Relaxed surfaces of Cu2WIrRe2S8 (I-42m)

Miller indices refer to the conventional cell with roughly a = 9.8 Å, c = 19.6 Å. A slab's termination, or an adsorbate's site, needn't be the most stable one. Unless it was free, the lattice is the bulk crystal's, which may come from another functional.

A (001) slab (16 Cu, 8 Ir, 16 Re, 64 S and 8 W atoms), relaxed in r2SCAN with the first 56 atoms held:
112
Lattice="9.796 0 0 0 9.796 0 0 0 33.0145" pbc="T T F"
S 6.13 1.359 12.14
S 8.437 3.666 12.14
S 1.359 6.13 12.14
S 3.666 8.437 12.14
Ir 8.524 1.272 12.275
S 3.597 3.597 12.313
S 6.199 6.199 12.313
Ir 1.272 8.524 12.275
S 1.056 1.056 12.497
W 5.904 3.892 12.496
W 3.892 5.904 12.496
S 8.74 8.74 12.497
Cu 4.898 0 13.549
Cu 0 4.898 13.549
S 8.74 1.056 14.602
W 3.892 3.892 14.603
W 5.904 5.904 14.603
S 1.056 8.74 14.602
Ir 1.272 1.272 14.823
S 6.199 3.597 14.786
S 3.597 6.199 14.786
Ir 8.524 8.524 14.823
S 3.666 1.359 14.958
S 1.359 3.666 14.958
S 8.437 6.13 14.958
S 6.13 8.437 14.958
Cu 7.52 2.276 15.86
Cu 2.276 7.52 15.86
S 6.224 1.186 17.154
S 1.411 1.411 17.209
S 3.594 3.594 17.182
S 8.61 3.572 17.154
S 1.186 6.224 17.154
S 6.202 6.202 17.182
S 8.385 8.385 17.209
S 3.572 8.61 17.154
Re 3.933 1.07 17.441
Re 1.07 3.933 17.441
Re 8.726 5.863 17.441
Re 5.863 8.726 17.441
Cu 0 0 18.353
Cu 4.898 4.898 18.53
Re 5.968 0.965 19.442
Re 8.831 3.828 19.442
Re 0.965 5.968 19.442
Re 3.828 8.831 19.442
S 3.712 1.326 19.729
S 8.492 1.304 19.701
S 6.309 3.487 19.674
S 1.326 3.712 19.729
S 8.47 6.084 19.729
S 3.487 6.309 19.674
S 1.304 8.492 19.701
S 6.084 8.47 19.729
Cu 2.622 2.622 21.022
Cu 7.174 7.174 21.022
S 6.109 1.268 7.285
S 8.528 3.687 7.285
S 1.268 6.109 7.285
S 3.687 8.528 7.285
S 1.413 1.413 7.433
S 3.437 3.437 7.43
S 6.359 6.359 7.43
S 8.383 8.383 7.433
Re 3.83 1.022 7.784
Re 1.022 3.83 7.784
Re 8.774 5.966 7.784
Re 5.966 8.774 7.784
Cu 4.898 4.898 8.458
Cu 0 0 8.589
Re 5.896 1.078 9.658
Re 8.718 3.9 9.658
Re 1.078 5.896 9.658
Re 3.9 8.718 9.658
S 8.396 1.4 9.866
S 6.203 3.593 9.886
S 3.593 6.203 9.886
S 1.4 8.396 9.866
S 3.61 1.183 9.996
S 1.183 3.61 9.996
S 8.613 6.186 9.996
S 6.186 8.613 9.996
Cu 2.278 2.278 11.254
Cu 7.518 7.518 11.254
S 6.243 1.242 21.931
S 1.252 1.252 21.928
S 8.554 3.553 21.931
S 1.242 6.243 21.931
S 8.544 8.544 21.928
S 3.553 8.554 21.931
Ir 6.157 3.639 22.073
Ir 3.639 6.157 22.073
W 8.747 1.049 22.259
S 3.85 3.85 22.285
S 5.946 5.946 22.285
W 1.049 8.747 22.259
Cu 4.898 0 23.368
Cu 0 4.898 23.368
W 1.084 1.084 24.163
W 8.712 8.712 24.163
Ir 3.582 3.582 24.491
S 5.934 3.862 24.474
S 3.862 5.934 24.474
Ir 6.214 6.214 24.491
S 3.448 1.236 24.636
S 1.236 3.448 24.636
S 8.56 6.348 24.636
S 6.348 8.56 24.636
S 8.585 1.211 24.665
S 1.211 8.585 24.665
Cu 7.228 2.568 25.451
Cu 2.568 7.228 25.451

A (100) slab (24 Cu, 12 Ir, 24 Re, 96 S and 12 W atoms), relaxed in r2SCAN:
168
Lattice="9.796 0 0 0 19.5683 0 0 0 29.0876" pbc="T T F"
Cu 7.195 2.467 7.621
Cu 2.601 17.101 7.621
S 3.661 8.467 8.235
S 6.135 11.102 8.235
S 1.224 1.598 8.348
S 1.255 6.253 8.343
S 8.541 13.315 8.343
S 8.572 17.97 8.348
S 5.93 1.032 8.416
Ir 3.557 1.342 8.418
S 3.355 3.677 8.365
S 8.56 3.819 8.368
S 1.236 15.749 8.368
S 6.441 15.891 8.365
Ir 6.239 18.226 8.418
S 3.866 18.536 8.416
S 6.392 6.295 8.481
S 8.446 8.379 8.492
S 1.35 11.19 8.492
S 3.404 13.273 8.481
Re 1.02 3.968 8.79
W 5.958 8.781 8.764
W 3.838 10.787 8.764
Re 8.776 15.6 8.79
Re 8.77 6.057 8.88
Re 1.026 13.511 8.88
Cu 0 0 9.537
Cu 4.934 4.864 9.532
Cu 4.862 14.704 9.532
Cu 0 9.784 9.64
S 3.85 1.046 10.637
W 3.895 8.688 10.631
W 5.901 10.88 10.631
S 5.946 18.522 10.637
Re 1.104 5.942 10.701
Re 8.692 13.626 10.701
Ir 6.153 1.261 10.847
Re 8.795 3.907 10.752
Re 1.001 15.661 10.752
Ir 3.643 18.307 10.847
S 1.391 8.394 10.886
S 8.405 11.174 10.886
S 8.549 1.408 10.958
S 1.281 3.65 10.982
S 6.301 3.658 11.028
S 3.617 6.156 10.958
S 6.197 8.599 11.023
S 3.599 10.969 11.023
S 6.179 13.412 10.958
S 3.495 15.91 11.028
S 8.515 15.918 10.982
S 1.247 18.16 10.958
S 8.649 6.184 11.102
S 1.147 13.384 11.102
Cu 2.644 2.27 11.907
Cu 7.152 17.298 11.907
Cu 7.498 7.49 12.314
Cu 2.298 12.079 12.314
S 1.308 1.235 13.25
S 3.716 3.583 13.219
S 1.434 6.135 13.185
S 3.676 8.366 13.187
S 6.12 11.202 13.187
S 8.362 13.433 13.185
S 6.08 15.985 13.219
S 8.488 18.333 13.25
S 6.251 1.383 13.253
S 8.481 3.611 13.253
Ir 1.283 8.517 13.28
Ir 8.513 11.051 13.28
S 1.315 15.957 13.253
S 3.545 18.185 13.253
S 6.217 6.157 13.352
S 3.579 13.412 13.352
W 8.79 1.051 13.528
Re 3.932 5.875 13.482
S 8.749 8.736 13.491
S 1.047 10.832 13.491
Re 5.864 13.694 13.482
W 1.006 18.518 13.528
Re 5.971 3.871 13.572
Re 3.825 15.698 13.572
Cu 4.898 0 14.544
Cu 0 4.968 14.544
Cu 4.898 9.784 14.544
Cu 0 14.6 14.544
Re 3.825 3.871 15.516
Re 5.971 15.698 15.516
W 1.006 1.051 15.56
Re 5.864 5.875 15.605
S 1.047 8.736 15.596
S 8.749 10.832 15.596
Re 3.932 13.694 15.605
W 8.79 18.518 15.56
S 3.579 6.157 15.736
S 6.217 13.412 15.736
S 8.488 1.235 15.838
S 3.545 1.383 15.835
S 1.315 3.611 15.834
Ir 8.513 8.517 15.807
Ir 1.283 11.051 15.807
S 8.481 15.957 15.834
S 6.251 18.185 15.835
S 1.308 18.333 15.838
S 6.08 3.583 15.868
S 8.362 6.135 15.903
S 6.12 8.366 15.901
S 3.676 11.202 15.901
S 1.434 13.433 15.903
S 3.716 15.985 15.868
Cu 2.298 7.49 16.774
Cu 7.498 12.079 16.774
Cu 7.152 2.27 17.181
Cu 2.644 17.298 17.181
S 1.147 6.184 17.986
S 8.649 13.384 17.986
S 1.247 1.408 18.129
S 3.495 3.658 18.06
S 8.515 3.65 18.106
S 6.179 6.156 18.129
S 3.599 8.599 18.064
S 6.197 10.969 18.064
S 3.617 13.412 18.129
S 1.281 15.918 18.106
S 6.301 15.91 18.06
S 8.549 18.16 18.129
Ir 3.643 1.261 18.241
S 8.405 8.394 18.202
S 1.391 11.174 18.202
Ir 6.153 18.307 18.241
Re 1.001 3.907 18.336
Re 8.795 15.661 18.336
Re 8.692 5.942 18.387
Re 1.104 13.626 18.387
S 5.946 1.046 18.45
W 5.901 8.688 18.456
W 3.895 10.88 18.456
S 3.85 18.522 18.45
Cu 0 9.784 19.447
Cu 0 0 19.551
Cu 4.862 4.864 19.555
Cu 4.934 14.704 19.555
Re 1.026 6.057 20.207
Re 8.77 13.511 20.207
Re 8.776 3.968 20.297
W 3.838 8.781 20.323
W 5.958 10.787 20.323
Re 1.02 15.6 20.297
S 3.404 6.295 20.606
S 1.35 8.379 20.596
S 8.446 11.19 20.596
S 6.392 13.273 20.606
S 3.866 1.032 20.672
Ir 6.239 1.342 20.669
S 8.572 1.598 20.74
S 6.441 3.677 20.722
S 1.236 3.819 20.72
S 8.541 6.253 20.745
S 1.255 13.315 20.745
S 8.56 15.749 20.72
S 3.355 15.891 20.722
S 1.224 17.97 20.74
Ir 3.557 18.226 20.669
S 5.93 18.536 20.672
S 6.135 8.467 20.852
S 3.661 11.102 20.852
Cu 2.601 2.467 21.466
Cu 7.195 17.101 21.466

A (001) slab (16 Cu, 8 Ir, 16 Re, 64 S and 8 W atoms), relaxed in r2SCAN with the first 58 atoms held:
112
Lattice="9.796 0 0 0 9.796 0 0 0 34.3083" pbc="T T F"
Cu 7.174 2.622 11.992
Cu 2.622 7.174 11.992
S 1.304 1.304 13.313
S 6.084 1.326 13.286
S 3.487 3.487 13.341
S 8.47 3.712 13.286
S 1.326 6.084 13.286
S 6.309 6.309 13.341
S 3.712 8.47 13.286
S 8.492 8.492 13.313
Re 3.828 0.965 13.572
Re 0.965 3.828 13.572
Re 8.831 5.968 13.572
Re 5.968 8.831 13.572
Cu 4.898 4.898 14.485
Cu 0 0 14.662
Re 5.863 1.07 15.574
Re 8.726 3.933 15.574
Re 1.07 5.863 15.574
Re 3.933 8.726 15.574
S 8.385 1.411 15.806
S 6.202 3.594 15.833
S 3.594 6.202 15.833
S 1.411 8.385 15.806
S 3.572 1.186 15.86
S 1.186 3.572 15.86
S 8.61 6.224 15.86
S 6.224 8.61 15.86
Cu 2.276 2.276 17.154
Cu 7.52 7.52 17.154
S 6.13 1.359 18.056
S 8.437 3.666 18.056
S 1.359 6.13 18.056
S 3.666 8.437 18.056
Ir 8.524 1.272 18.191
S 3.597 3.597 18.228
S 6.199 6.199 18.228
Ir 1.272 8.524 18.191
S 1.056 1.056 18.413
W 5.904 3.892 18.412
W 3.892 5.904 18.412
S 8.74 8.74 18.413
Cu 4.898 0 19.465
Cu 0 4.898 19.465
S 8.74 1.056 20.518
W 3.892 3.892 20.519
W 5.904 5.904 20.519
S 1.056 8.74 20.518
Ir 1.272 1.272 20.739
S 6.199 3.597 20.702
S 3.597 6.199 20.702
Ir 8.524 8.524 20.739
S 3.666 1.359 20.874
S 1.359 3.666 20.874
S 8.437 6.13 20.874
S 6.13 8.437 20.874
Cu 7.52 2.276 21.776
Cu 2.276 7.52 21.776
Cu 2.545 2.545 7.75
S 1.125 1.125 8.317
S 6.304 1.261 8.365
S 8.593 3.448 8.364
S 1.261 6.304 8.365
S 8.488 8.488 8.381
S 3.448 8.593 8.364
Ir 6.269 3.66 8.535
S 3.912 3.912 8.537
S 6.051 6.051 8.541
Ir 3.66 6.269 8.535
W 8.594 1.046 8.844
W 1.046 8.594 8.844
Cu 4.863 0.023 9.655
Cu 0.023 4.863 9.655
W 1.025 1.025 10.734
S 5.959 3.875 10.728
S 3.875 5.959 10.728
W 8.742 8.742 10.749
Ir 3.655 3.655 10.94
Ir 6.167 6.167 10.951
S 8.533 1.249 11.078
S 3.536 1.252 11.08
S 1.252 3.536 11.08
S 8.567 6.236 11.089
S 1.249 8.533 11.078
S 6.236 8.567 11.089
S 6.193 1.185 23.038
S 8.625 3.608 23.012
S 1.185 6.193 23.038
S 3.608 8.625 23.012
S 3.592 3.592 23.122
S 6.202 6.202 23.121
S 1.401 1.401 23.154
S 8.395 8.395 23.157
Re 3.906 1.084 23.359
Re 1.084 3.906 23.359
Re 8.721 5.889 23.352
Re 5.889 8.721 23.352
Cu 9.792 9.792 24.425
Cu 4.855 4.855 24.527
Re 8.794 3.802 25.227
Re 3.802 8.794 25.227
Re 5.97 1.006 25.251
Re 1.006 5.97 25.251
S 8.371 1.418 25.593
S 6.372 3.461 25.639
S 3.461 6.372 25.639
S 1.418 8.371 25.593
S 3.69 1.279 25.74
S 1.279 3.69 25.74
S 8.495 6.057 25.751
S 6.057 8.495 25.751
Cu 6.192 6.192 25.973

A (101) slab (16 Cu, 8 Ir, 16 Re, 64 S and 8 W atoms), relaxed in r2SCAN with the first 69 atoms held:
112
Lattice="9.796 0 0 -4.898 10.9416 0 0 0 33.5641" pbc="T T F"
S 3.666 3.712 11.637
Re -1.07 9.604 11.708
Ir 1.272 3.794 11.775
S -3.594 9.221 11.895
S 1.186 9.186 11.902
S -1.056 3.896 12.067
Cu 2.276 7.449 12.482
Re 5.863 0.405 12.698
S 3.572 0.609 12.93
Ir -1.272 6.073 12.916
S 6.13 6.232 12.899
S 1.056 5.778 13.009
S 8.385 0.46 13.107
Cu 4.898 4.364 13.483
S -1.411 8.268 13.859
Ir 8.524 2.655 14.05
S 1.056 2.95 13.956
S 3.572 8.118 14.036
S 6.13 2.496 14.067
Re 5.863 8.323 14.268
Cu 2.276 1.279 14.483
S -1.056 4.832 14.898
S 1.304 10.449 15.07
S -3.712 10.483 15.063
Ir 1.272 4.934 15.19
S 3.666 5.016 15.328
Re 3.828 10.066 15.257
Cu 0 8.659 15.633
S 8.437 1.463 16.13
S 3.597 1.648 16.145
S 6.224 7.056 16.157
Re 3.933 7.364 16.181
S 1.411 7.004 16.383
W 5.904 1.679 16.491
Cu -2.276 5.412 16.552
Re -3.828 9.201 16.984
S 6.199 3.86 17.253
W 3.892 3.564 17.435
S 1.359 3.983 17.391
S -1.304 9.281 17.403
S 3.712 9.296 17.434
Cu 0 2.171 17.862
S 1.359 0.36 18.334
W 3.892 0.779 18.29
S -1.186 5.988 18.291
S 3.594 6.003 18.322
S 6.199 0.483 18.472
Re 1.07 6.083 18.741
W 5.904 2.663 19.234
Cu 2.622 9.873 19.173
S -3.487 8.28 19.342
Re -0.965 7.92 19.544
S 3.597 2.695 19.58
S 8.437 2.88 19.595
S 1.326 8.228 19.568
Cu 4.898 6.625 20.092
S -1.232 10.269 20.397
Re -1.07 5.219 20.468
Ir -3.626 10.351 20.535
S 1.186 4.801 20.662
S 6.202 4.836 20.655
S 3.842 10.452 20.827
Cu 2.276 3.064 21.242
Re 0.965 6.962 21.457
Ir 8.524 1.687 21.675
S 6.13 1.847 21.658
S -1.326 7.166 21.689
S 1.056 1.393 21.769
S 3.487 7.016 21.866
S -1.72 6.304 7.267
S 3.653 6.199 7.407
W 5.987 6.512 8.018
S 1.319 8.495 8.583
S -3.776 8.734 8.671
W 3.741 8.115 8.81
Cu -0.045 6.607 8.957
S -1.247 10.39 9.475
S 1.449 4.905 9.614
W 3.772 5.3 9.602
S 3.383 10.412 9.585
S 6.135 4.912 9.678
Re 1.012 10.394 10.04
Cu 7.412 3.377 10.488
W 5.953 7.164 10.515
S 6.187 1.636 10.697
S 1.554 1.713 10.671
S -1.352 7.276 10.827
Re 3.883 1.303 10.858
S 3.623 7.161 10.855
Cu -0.014 0.129 11.225
Cu 0.004 10.907 22.306
S -1.408 3.888 22.619
S 3.643 3.758 22.676
S 1.261 9.038 22.745
Ir 3.581 9.19 22.719
S -3.84 9.483 22.746
Re 5.893 3.949 23.041
Cu -2.655 7.791 23.21
S 8.738 0.38 23.717
S 1.349 6.028 23.735
Re 3.705 5.656 23.838
Ir 1.304 0.578 23.879
S 6.006 6.132 23.936
Cu 0.318 4.068 24.01
S 3.627 0.683 24.115
Re 3.749 3.006 24.755
Cu 7.438 1.197 25.124
S 1.452 2.535 25.138
S 6.022 2.711 25.069
Re 5.58 4.832 25.728
S 3.346 4.945 26.072
S 6.653 5.394 27.464

A (211) slab (24 Cu, 12 Ir, 24 Re, 96 S and 12 W atoms), relaxed in r2SCAN with the first 76 atoms held:
168
Lattice="11.9879 0 0 -0.0194 18.3203 0 0 0 28.9121" pbc="T T F"
S 4.981 16.919 11.645
Ir 7.985 3.193 11.699
S 4.783 7.781 11.811
Re 8.328 12.301 11.758
S 10.959 16.963 11.828
W 0.86 0.026 11.942
Cu 11.731 4.038 12.044
S 9.708 4.668 12.301
S 3.845 4.784 12.349
S 4.191 13.73 12.358
S 10.001 13.77 12.385
Cu 1.982 14.394 12.532
Re 6.834 18.034 12.465
S 8.888 1.179 12.639
S 2.974 10.502 12.696
Ir 5.906 5.911 12.809
S 8.983 10.342 12.796
S 2.965 1.246 12.896
Re 10.837 11.712 12.992
Re 5.989 15.36 13.007
S 7.981 6.926 13.223
S 2.084 7.131 13.307
Cu 10.082 15.682 13.323
S 2.073 16.566 13.323
S 8.052 16.32 13.426
Cu 11.906 7.803 13.582
W 4.843 11.569 13.583
S 7.127 4.106 13.686
S 0.884 3.982 13.844
S 6.948 13.108 13.756
Re 4.326 17.591 13.758
S 0.883 12.88 13.893
W 3.945 8.829 14.001
Cu 8.012 8.902 14.031
S 0.207 0.711 14.33
S 6.018 0.759 14.339
S 6.056 9.739 14.372
S 11.941 9.918 14.446
Ir 9.025 5.235 14.476
Re 2.766 5.06 14.648
Cu 9.987 1.307 14.67
S 4.783 6.547 14.831
W 2.301 10.979 14.879
Re 2.006 2.329 15.007
Cu 6.099 2.781 15.007
S 4.867 15.725 14.995
S 10.972 6.437 15.18
S 11.11 15.703 15.195
Re 6.749 17.058 15.175
S 4.069 3.308 15.38
S 10.135 12.236 15.392
Ir 1.02 17.063 15.421
S 3.929 12.519 15.508
S 10.078 3.412 15.626
S 2.987 0.093 15.759
Cu 8.048 13.132 15.758
S 8.983 9.066 15.92
Re 0.343 4.448 16.033
Ir 11.968 13.661 15.974
S 2.974 9.11 16.103
S 8.766 18.249 16.086
W 4.843 10.493 16.217
Cu 3.727 14.506 16.319
S 8.193 5.877 16.633
S 1.703 15.135 16.576
S 7.828 15.252 16.624
S 2.016 5.918 16.66
Re 10.837 10.182 16.74
Cu 5.984 6.541 16.808
S 0.883 11.646 16.914
S 6.976 2.649 16.971
S 0.998 2.489 17.072
Ir 9.889 16.379 17.084
S 6.948 11.713 17.171
Re 2.851 3.859 17.267
Re 9.992 7.507 17.282
S 3.62 8.52 6.775
S 0.806 6.296 7.366
S 0.214 3.148 7.977
Re 2.649 7.308 8.208
S 10.836 18.235 8.28
Cu 10.319 3.982 8.85
S 4.026 14.674 8.769
Re 1.781 4.717 8.851
S 3.91 5.621 9.024
Ir 1.917 13.811 8.952
S 10.282 14.883 8.967
S 10.134 6.176 9.088
Cu 5.924 5.103 9.19
S 3.189 12 9.303
W 0.642 1.13 9.355
S 8.902 11.868 9.476
S 2.687 2.631 9.556
Re 0.281 6.985 9.568
S 8.98 2.464 9.668
Cu 3.863 16.523 9.834
W 11.834 16.651 9.767
Cu 8.4 15.578 9.868
S 1.985 8.544 9.99
S 1.99 17.644 9.971
S 8.307 8.661 10.065
Ir 4.987 13.096 10.245
S 7.976 17.689 10.287
Re 10.759 12.951 10.438
W 10.205 0.497 10.536
Cu 2.161 10.638 10.643
S 0.71 14.425 10.663
S 0.897 5.256 10.82
Cu 6.257 9.109 10.796
Re 9.929 10.246 10.783
S 7.16 5.241 10.872
Re 2.794 6.53 10.919
S 6.96 14.261 10.944
S 0.056 11.155 11.044
Ir 9.043 6.657 11.108
S 6.126 1.781 11.261
S 11.84 2.017 11.295
S 6.075 11.285 11.345
Cu 4.047 2.636 11.415
S 10.969 8.017 11.43
S -0.012 17.392 17.548
S 0.123 8.441 17.622
S 6.046 8.699 17.593
S 6.027 17.562 17.56
W 8.85 3.743 17.879
Cu 2.365 7.925 17.938
Cu 3.865 18.276 17.911
S 10.94 5.253 18.027
Re 8.286 9.72 18.008
S 5.014 14.335 17.991
S 11.097 14.562 18.005
S 4.867 5.067 18.122
W 7.872 0.864 18.289
Cu 11.93 1.074 18.263
S 3.933 2.152 18.618
S 4.098 11.158 18.573
S 9.986 1.854 18.747
S 9.977 11.142 18.68
Ir 1.09 15.643 18.681
Re 6.784 15.486 18.884
W 6.1 3.112 18.999
Cu 1.878 11.811 18.988
S 8.732 16.992 19.103
Cu 10.028 13.2 19.23
S 8.921 7.908 19.34
Re 5.985 12.69 19.272
Re 10.948 9.152 19.391
S 3.028 16.744 19.389
S 2.246 4.766 19.589
Ir 4.855 9.113 19.579
Cu 0.301 5.802 19.727
Ir 3.763 6.446 19.694
S 7.737 4.664 19.756
S 8.046 13.74 19.85
S 2.134 13.92 19.878
S 6.83 10.45 19.979
Re 4.287 14.823 20.036
S 2.725 8.4 20.138
S 6.534 1.152 20.255
Cu 7.396 6.726 20.322
S 0.537 10.56 20.268
W 8.438 2.52 20.357
S 11.735 7.575 20.864
S 5.838 16.412 20.895
S 5.459 7.352 20.95
S 4.789 12.865 21.35
Re 6.49 14.329 21.363
S 9.289 2.466 22.333
